Relaxed structures: Fm-3m La(111) on I4/mcm Mo5Si3(110)

11 cells of La(111) on 4 of Mo5Si3(110), with [2-31] along [001]; the film is strained by +3.6% and −2.1% in the plane and −0.6% along its normal. The learned potential PET-MAD placed the film on the substrate, for up to three pairs of terminations. DFT then relaxed up to 6 Å on each side of the interface, with the rest of the substrate held and the rest of the film rigid, and the same atoms of each slab alone.

The interface (La44Mo80Si48), relaxed in r2SCAN+rVV10:
172
Lattice="-9.7839 0 0 0 -13.6239 0 0 0 38.4" pbc="T T F"
Si -8.566 -13.622 7.5
Si -6.119 -13.619 7.493
Si -3.674 -13.622 7.5
Si -1.227 -13.619 7.493
Si -8.565 -6.808 7.493
Si -6.12 -6.81 7.5
Si -3.673 -6.808 7.493
Si -1.228 -6.81 7.5
Mo -7.336 -11.559 8.528
Mo -2.444 -11.559 8.528
Si -9.783 -10.217 8.515
Si -4.891 -10.217 8.515
Mo -7.34 -8.868 8.527
Mo -2.448 -8.868 8.527
Mo -9.782 -4.747 8.528
Mo -4.89 -4.747 8.528
Si -7.337 -3.405 8.515
Si -2.445 -3.405 8.515
Mo -4.894 -2.057 8.527
Mo -0.002 -2.057 8.527
Mo -4.895 -12.588 9.505
Mo -0.003 -12.588 9.505
Mo -4.891 -7.847 9.506
Mo 0.001 -7.847 9.506
Mo -7.341 -5.776 9.505
Mo -2.449 -5.776 9.505
Mo -7.337 -1.035 9.506
Mo -2.445 -1.035 9.506
Si -7.342 -12.516 10.888
Si -2.45 -12.516 10.888
Mo -8.566 -10.217 10.901
Mo -6.115 -10.219 10.902
Mo -3.674 -10.217 10.901
Mo -1.223 -10.219 10.902
Si -7.336 -7.918 10.888
Si -2.444 -7.918 10.888
Si -4.896 -5.704 10.888
Si -0.004 -5.704 10.888
Mo -8.561 -3.407 10.902
Mo -6.119 -3.405 10.901
Mo -3.669 -3.407 10.902
Mo -1.228 -3.405 10.901
Si -9.782 -1.106 10.888
Si -4.89 -1.106 10.888
Mo -4.892 -12.621 12.253
Mo 0 -12.621 12.253
Mo -9.783 -7.814 12.252
Mo -4.891 -7.814 12.252
Mo -7.338 -5.809 12.253
Mo -2.446 -5.809 12.253
Mo -7.337 -1.002 12.252
Mo -2.445 -1.002 12.252
Si -4.892 -10.218 13.161
Si 0 -10.218 13.161
Si -7.338 -3.406 13.161
Si -2.446 -3.406 13.161
Mo -7.338 -11.576 13.286
Mo -2.446 -11.576 13.286
Mo -7.338 -8.86 13.286
Mo -2.446 -8.86 13.286
Mo -4.892 -4.764 13.286
Mo 0 -4.764 13.286
Mo -4.892 -2.048 13.286
Mo 0 -2.048 13.286
Si -8.561 -6.812 14.288
Si -6.115 -6.812 14.288
Si -3.669 -6.812 14.288
Si -1.223 -6.812 14.288
Si -8.561 0 14.288
Si -6.115 0 14.288
Si -3.669 0 14.288
Si -1.223 0 14.288
Mo -9.777 -11.58 15.288
Mo -4.896 -11.578 15.284
Mo -4.884 -8.857 15.284
Mo -0.011 -8.853 15.291
Mo -7.336 -4.763 15.287
Mo -2.45 -4.76 15.29
Mo -7.337 -2.052 15.292
Mo -2.443 -2.05 15.29
Si -7.344 -10.215 15.397
Si -2.44 -10.213 15.402
Si -9.783 -3.403 15.404
Si -4.89 -3.405 15.414
Mo -7.339 -12.631 16.366
Mo -2.445 -12.611 16.352
Mo -7.339 -7.815 16.353
Mo -2.447 -7.797 16.371
Mo -4.881 -5.822 16.367
Mo -0.013 -5.82 16.366
Mo -9.771 -0.986 16.37
Mo -4.904 -0.988 16.365
Si -7.331 -5.724 17.64
Si -7.345 -1.187 17.649
Si -2.455 -1.081 17.632
Si -4.844 -12.469 17.655
Si -0.05 -12.468 17.666
Mo -8.542 -10.222 17.677
Mo -6.143 -10.22 17.666
Mo -3.649 -10.205 17.674
Mo -1.25 -10.202 17.69
Si -9.739 -7.958 17.665
Si -4.943 -7.963 17.652
Si -2.441 -5.624 17.66
Mo -8.581 -3.443 17.691
Mo -6.09 -3.438 17.707
Mo -3.692 -3.373 17.712
Mo -1.198 -3.364 17.692
Mo -7.328 -12.668 18.942
Mo -2.464 -7.77 18.969
Mo -4.847 -5.844 18.984
Mo -0.044 -5.83 18.983
Mo -9.741 -0.967 18.997
Mo -4.939 -0.973 18.987
Mo -2.434 -12.679 19.157
Mo -7.354 -7.766 19.164
Mo -4.877 -11.576 19.937
Mo -4.931 -8.862 19.931
Mo -7.349 -4.802 19.906
Mo -2.446 -2.054 19.878
Mo -9.777 -11.505 19.961
Si -7.277 -10.267 20.037
Mo -0.03 -8.927 19.959
Mo -2.433 -4.741 19.978
Mo -7.336 -2.058 19.958
Si -2.517 -10.2 20.069
Si -9.764 -3.394 20.1
Si -4.898 -3.41 20.169
La -7.46 -12.772 21.895
La -2.349 -7.681 21.906
La -5.442 -6.175 21.87
La -4.296 -0.681 21.909
La -9.455 -5.837 21.975
La -0.517 -0.965 21.984
La -8.093 -8.849 22.548
La -1.302 -11.239 22.645
La -7.106 -2.996 22.614
La -4.832 -10.455 22.7
La -2.736 -3.888 22.735
La -4.452 -7.7 25.07
La -6.166 -0.427 25.214
La -9.53 -12.974 25.305
La -3.457 -11.803 25.341
La -7.066 -10.44 25.322
La -0.937 -9.048 25.327
La -1.612 -5.683 25.342
La -9.164 -2.988 25.329
La -2.583 -1.506 25.341
La -7.813 -6.431 25.385
La -5.385 -4.194 25.391
La -7.476 -12.531 28.4
La -1.25 -11.293 28.4
La -4.808 -10.054 28.4
La -8.365 -8.815 28.4
La -2.139 -7.577 28.4
La -5.697 -6.338 28.4
La -9.255 -5.1 28.4
La -3.029 -3.861 28.4
La -6.586 -2.623 28.4
La -0.36 -1.384 28.4
La -3.918 -0.146 28.4
La -9.597 -12.956 31.166
La -3.371 -11.717 31.166
La -6.929 -10.479 31.166
La -0.702 -9.24 31.166
La -4.26 -8.001 31.166
La -7.818 -6.763 31.166
La -1.592 -5.524 31.166
La -5.15 -4.286 31.166
La -8.707 -3.047 31.166
La -2.481 -1.809 31.166
La -6.039 -0.57 31.166

The strained slab of Fm-3m La(111) alone (La44), relaxed in r2SCAN+rVV10:
44
Lattice="-9.7839 0 0 0 -13.6239 0 0 0 22.4" pbc="T T F"
La -3.117 -12.012 6.822
La -6.694 -10.717 6.847
La -0.431 -9.504 6.827
La -4.054 -8.237 6.834
La -1.356 -5.816 6.843
La -4.919 -4.534 6.83
La -8.46 -3.319 6.831
La -2.258 -2.057 6.849
La -5.797 -0.8 6.847
La -9.375 -13.23 6.867
La -7.562 -7.012 6.883
La -5.355 -12.51 9.642
La -2.711 -9.995 9.623
La -0.921 -3.821 9.647
La -8.941 -11.279 9.654
La -6.248 -8.753 9.694
La -0.013 -7.542 9.682
La -3.599 -6.299 9.653
La -7.166 -5.094 9.663
La -4.488 -2.544 9.668
La -7.994 -1.359 9.664
La -1.827 -0.105 9.692
La -7.513 -12.466 12.762
La -1.287 -11.227 12.762
La -4.844 -9.989 12.762
La -8.402 -8.75 12.762
La -2.176 -7.511 12.762
La -5.734 -6.273 12.762
La -9.292 -5.034 12.762
La -3.066 -3.796 12.762
La -6.623 -2.557 12.762
La -0.397 -1.319 12.762
La -3.955 -0.08 12.762
La -9.634 -12.89 15.528
La -3.408 -11.652 15.528
La -6.965 -10.413 15.528
La -0.739 -9.174 15.528
La -4.297 -7.936 15.528
La -7.855 -6.697 15.528
La -1.629 -5.459 15.528
La -5.186 -4.22 15.528
La -8.744 -2.982 15.528
La -2.518 -1.743 15.528
La -6.076 -0.505 15.528

The interface (La44Mo80Si48), relaxed in r2SCAN+rVV10:
172
Lattice="-9.7839 0 0 0 -13.6239 0 0 0 38.4" pbc="T T F"
Si -8.565 -6.812 7.415
Si -3.673 -6.812 7.415
Si -6.119 0 7.415
Si -1.227 0 7.415
Si -9.774 -10.222 8.301
Si -4.883 -10.222 8.301
Si -7.329 -3.41 8.301
Si -2.437 -3.41 8.301
Mo -7.311 -11.573 8.364
Mo -2.419 -11.573 8.364
Mo -7.362 -8.86 8.367
Mo -2.47 -8.86 8.367
Mo -9.757 -4.761 8.364
Mo -4.865 -4.761 8.364
Mo -4.916 -2.048 8.367
Mo -0.024 -2.048 8.367
Mo -9.684 -12.605 9.278
Mo -4.792 -12.605 9.278
Mo -4.989 -7.835 9.283
Mo -0.097 -7.835 9.283
Mo -7.238 -5.793 9.278
Mo -2.346 -5.793 9.278
Mo -7.435 -1.023 9.283
Mo -2.543 -1.023 9.283
Si -7.309 -12.513 10.675
Si -2.417 -12.513 10.675
Mo -8.571 -10.209 10.67
Mo -6.104 -10.226 10.666
Mo -3.679 -10.209 10.67
Mo -1.212 -10.226 10.666
Si -7.367 -7.92 10.676
Si -2.475 -7.92 10.676
Si -9.755 -5.701 10.675
Si -4.863 -5.701 10.675
Mo -8.55 -3.414 10.666
Mo -6.125 -3.397 10.67
Mo -3.658 -3.414 10.666
Mo -1.233 -3.397 10.67
Si -4.921 -1.108 10.676
Si -0.029 -1.108 10.676
Mo -4.893 -12.622 12.016
Mo -0.001 -12.622 12.016
Mo -9.783 -7.812 12.017
Mo -4.891 -7.812 12.017
Mo -7.339 -5.81 12.016
Mo -2.447 -5.81 12.016
Mo -7.337 -1 12.017
Mo -2.445 -1 12.017
Si -4.892 -10.218 12.933
Si 0 -10.218 12.933
Si -7.338 -3.406 12.933
Si -2.446 -3.406 12.933
Mo -7.338 -11.576 13.058
Mo -2.446 -11.576 13.058
Mo -7.338 -8.86 13.058
Mo -2.446 -8.86 13.058
Mo -4.892 -4.764 13.058
Mo 0 -4.764 13.058
Mo -4.892 -2.048 13.058
Mo 0 -2.048 13.058
Si -8.561 -6.812 14.06
Si -6.115 -6.812 14.06
Si -3.669 -6.812 14.06
Si -1.223 -6.812 14.06
Si -8.561 0 14.06
Si -6.115 0 14.06
Si -3.669 0 14.06
Si -1.223 0 14.06
Mo -4.892 -11.576 15.062
Mo 0 -11.576 15.062
Mo -4.892 -8.86 15.062
Mo 0 -8.86 15.062
Mo -7.338 -4.764 15.062
Mo -2.446 -4.764 15.062
Mo -7.338 -2.048 15.062
Mo -2.446 -2.048 15.062
Si -7.334 -10.217 15.188
Si -2.451 -10.219 15.184
Si -4.892 -3.405 15.199
Si 0 -3.406 15.178
Mo -7.34 -12.62 16.113
Mo -2.452 -12.633 16.112
Mo -7.333 -7.802 16.112
Mo -2.447 -7.818 16.114
Mo -9.779 -5.805 16.12
Mo -4.888 -5.808 16.113
Mo -4.896 -1.003 16.112
Mo -0.006 -1.006 16.121
Si -9.777 -12.513 17.43
Si -4.907 -12.511 17.449
Si -4.882 -7.93 17.448
Si -0.012 -7.922 17.429
Si -7.342 -5.666 17.446
Si -2.435 -5.72 17.449
Si -2.445 -1.147 17.446
Mo -8.545 -10.229 17.469
Mo -6.128 -10.215 17.471
Mo -3.66 -10.224 17.463
Mo -1.243 -10.206 17.464
Mo -8.573 -3.383 17.455
Mo -6.098 -3.402 17.494
Mo -3.687 -3.408 17.495
Mo -1.21 -3.429 17.457
Si -7.351 -1.091 17.453
Mo -2.428 -12.615 18.761
Mo -7.361 -7.826 18.759
Mo -9.734 -5.808 18.846
Mo -4.84 -5.759 18.794
Mo -4.954 -1.057 18.805
Mo -0.049 -1.005 18.846
Mo -7.285 -12.571 18.872
Mo -2.501 -7.856 18.868
Mo -4.908 -11.628 19.741
Mo -0.012 -11.501 19.71
Mo -0.005 -8.921 19.712
Mo -4.876 -8.81 19.742
Mo -2.399 -4.72 19.74
Mo -7.381 -2.073 19.749
Mo -7.39 -4.769 19.771
Si -9.777 -3.409 19.843
Mo -2.383 -2.041 19.776
Si -2.513 -10.275 19.9
Si -7.286 -10.16 19.919
Si -4.889 -3.41 19.964
Si -8.62 -13.53 20.746
Si -1.181 -6.879 20.747
Si -6.071 -6.789 20.71
Si -3.721 -0.04 20.712
La -1.584 -12.627 22.136
La -8.245 -7.769 22.132
La -3.684 -6.222 22.159
La -6.129 -0.503 22.192
La -4.95 -10.156 22.431
La -1.579 -9.158 22.624
La -6.597 -4.301 22.605
La -3.254 -2.474 22.642
La -9.381 -1.944 22.618
La -8.291 -11.248 22.651
La -0.435 -4.861 22.66
La -3.887 -13.23 25.302
La -5.716 -7.269 25.326
La -0.374 -12.242 25.612
La -6.514 -10.921 25.635
La -9.312 -8.385 25.598
La -2.216 -6.005 25.637
La -4.869 -3.492 25.642
La -3.095 -9.838 25.685
La -8.31 -4.729 25.71
La -1.264 -2.293 25.667
La -7.406 -1.033 25.677
La -6.251 -12.982 28.564
La -2.693 -11.743 28.564
La -8.919 -10.505 28.564
La -5.362 -9.266 28.564
La -1.804 -8.028 28.564
La -8.03 -6.789 28.564
La -4.472 -5.551 28.564
La -0.914 -4.312 28.564
La -7.14 -3.074 28.564
La -3.583 -1.835 28.564
La -0.025 -0.597 28.564
La -8.372 -12.557 31.33
La -4.814 -11.319 31.33
La -1.256 -10.081 31.33
La -7.482 -8.842 31.33
La -3.925 -7.603 31.33
La -0.367 -6.365 31.33
La -6.593 -5.126 31.33
La -3.035 -3.888 31.33
La -9.261 -2.649 31.33
La -5.704 -1.411 31.33
La -2.146 -0.172 31.33

The interface (La44Mo80Si48), relaxed in r2SCAN+rVV10:
172
Lattice="-9.7839 0 0 0 -13.6239 0 0 0 38.4" pbc="T T F"
Si -9.781 -10.217 7.496
Si -4.889 -10.217 7.496
Si -7.335 -3.405 7.496
Si -2.443 -3.405 7.496
Mo -7.337 -11.441 7.702
Mo -2.445 -11.441 7.702
Mo -7.334 -8.978 7.703
Mo -2.442 -8.978 7.703
Mo -4.891 -4.629 7.702
Mo 0.001 -4.629 7.702
Mo -9.78 -2.166 7.703
Mo -4.888 -2.166 7.703
Mo -9.781 -12.566 8.56
Mo -4.889 -12.566 8.56
Mo -9.781 -7.864 8.561
Mo -4.889 -7.864 8.561
Mo -7.335 -5.754 8.56
Mo -2.443 -5.754 8.56
Mo -7.335 -1.052 8.561
Mo -2.443 -1.052 8.561
Si -7.341 -12.522 9.912
Si -2.449 -12.522 9.912
Mo -8.574 -10.215 9.908
Mo -6.102 -10.218 9.908
Mo -3.682 -10.215 9.908
Mo -1.21 -10.218 9.908
Si -7.338 -7.91 9.914
Si -2.446 -7.91 9.914
Si -4.895 -5.71 9.912
Si -0.003 -5.71 9.912
Mo -8.548 -3.406 9.908
Mo -6.128 -3.403 9.908
Mo -3.656 -3.406 9.908
Mo -1.236 -3.403 9.908
Si -4.892 -1.098 9.914
Si 0 -1.098 9.914
Mo -4.891 -12.615 11.247
Mo 0.001 -12.615 11.247
Mo -9.782 -7.818 11.246
Mo -4.89 -7.818 11.246
Mo -7.337 -5.803 11.247
Mo -2.445 -5.803 11.247
Mo -7.336 -1.006 11.246
Mo -2.444 -1.006 11.246
Si -4.893 -10.216 12.199
Si -0.001 -10.216 12.199
Si -7.339 -3.405 12.199
Si -2.447 -3.405 12.199
Mo -7.337 -11.573 12.289
Mo -2.445 -11.573 12.289
Mo -7.336 -8.861 12.29
Mo -2.444 -8.861 12.29
Mo -9.783 -4.761 12.289
Mo -4.891 -4.761 12.289
Mo -9.782 -2.049 12.29
Mo -4.89 -2.049 12.29
Si -8.561 -6.812 13.296
Si -6.115 -6.812 13.296
Si -3.669 -6.812 13.296
Si -1.223 -6.812 13.296
Si -8.561 0 13.296
Si -6.115 0 13.296
Si -3.669 0 13.296
Si -1.223 0 13.296
Mo -4.892 -11.576 14.298
Mo 0 -11.576 14.298
Mo -4.892 -8.86 14.298
Mo 0 -8.86 14.298
Mo -7.338 -4.764 14.298
Mo -2.446 -4.764 14.298
Mo -7.338 -2.048 14.298
Mo -2.446 -2.048 14.298
Si -7.338 -10.218 14.423
Si -2.446 -10.218 14.423
Si -4.892 -3.406 14.423
Si 0 -3.406 14.423
Mo -7.344 -7.802 15.345
Mo -2.44 -7.804 15.348
Mo -4.889 -5.809 15.332
Mo -0.008 -0.999 15.335
Mo -7.33 -12.624 15.351
Mo -2.456 -12.627 15.357
Mo -0.001 -5.806 15.353
Mo -4.89 -0.997 15.37
Si -4.9 -12.502 16.737
Si -0.003 -12.497 16.667
Mo -8.543 -10.213 16.714
Mo -6.132 -10.217 16.71
Mo -3.671 -10.232 16.655
Mo -1.219 -10.214 16.669
Si -9.783 -7.92 16.715
Si -4.889 -7.938 16.661
Si -7.361 -5.684 16.707
Si -2.424 -5.678 16.697
Mo -8.567 -3.402 16.692
Mo -6.112 -3.412 16.671
Mo -3.665 -3.408 16.679
Mo -1.216 -3.406 16.692
Si -7.318 -1.113 16.692
Si -2.476 -1.12 16.708
Mo -7.361 -7.848 18.032
Mo -2.436 -7.818 18.025
Mo -4.89 -5.808 18.013
Mo -0.023 -1.027 17.993
Mo -7.323 -12.586 18.073
Mo -2.467 -12.604 18.082
Mo -0.011 -5.781 18.118
Mo -4.885 -1.021 18.115
Si -2.473 -10.174 18.92
Si -4.873 -3.461 18.944
Mo -9.781 -11.512 19
Mo -4.877 -8.898 18.97
Si -0.009 -3.362 19.01
Mo -7.307 -2.114 19.022
Mo -4.908 -11.559 19.145
Si -7.308 -10.2 19.134
Mo -9.782 -8.925 19.085
Mo -7.335 -4.703 19.09
Mo -2.471 -4.748 19.081
Mo -2.418 -2.087 19.081
Si -6.121 -6.802 20.007
Si -8.576 -0.126 19.978
Si -1.173 -13.532 20.102
Si -3.722 -6.89 20.102
Si -1.266 -6.917 20.183
Si -8.537 -6.814 20.176
Si -6.152 -0.053 20.234
Si -3.629 -0.007 20.254
La -2.323 -11.002 21.632
La -4.647 -2.594 21.647
La -0.243 -4.505 21.698
La -8.374 -11.611 21.849
La -5.628 -8.975 21.934
La -7.905 -1.719 22.361
La -6.79 -5.527 22.547
La -9.632 -8.217 22.591
La -1.821 -1.001 22.717
La -4.961 -12.674 22.841
La -2.878 -6.198 22.821
La -2.23 -12.274 25.319
La -3.085 -8.798 25.271
La -6.636 -7.447 25.346
La -4.129 -4.682 25.329
La -4.981 -1.262 25.306
La -8.467 -13.601 25.368
La -6.02 -10.943 25.386
La -9.402 -10.084 25.403
La -0.414 -6.143 25.374
La -7.755 -3.684 25.354
La -1.402 -2.697 25.358
La -4.45 -12.701 28.358
La -8.008 -11.462 28.358
La -1.782 -10.224 28.358
La -5.34 -8.985 28.358
La -8.898 -7.747 28.358
La -2.672 -6.508 28.358
La -6.229 -5.27 28.358
La -0.003 -4.031 28.358
La -3.561 -2.793 28.358
La -7.119 -1.554 28.358
La -0.893 -0.316 28.358
La -6.571 -13.125 31.124
La -0.345 -11.887 31.124
La -3.903 -10.648 31.124
La -7.461 -9.41 31.124
La -1.235 -8.171 31.124
La -4.793 -6.933 31.124
La -8.35 -5.694 31.124
La -2.124 -4.456 31.124
La -5.682 -3.217 31.124
La -9.24 -1.979 31.124
La -3.014 -0.74 31.124
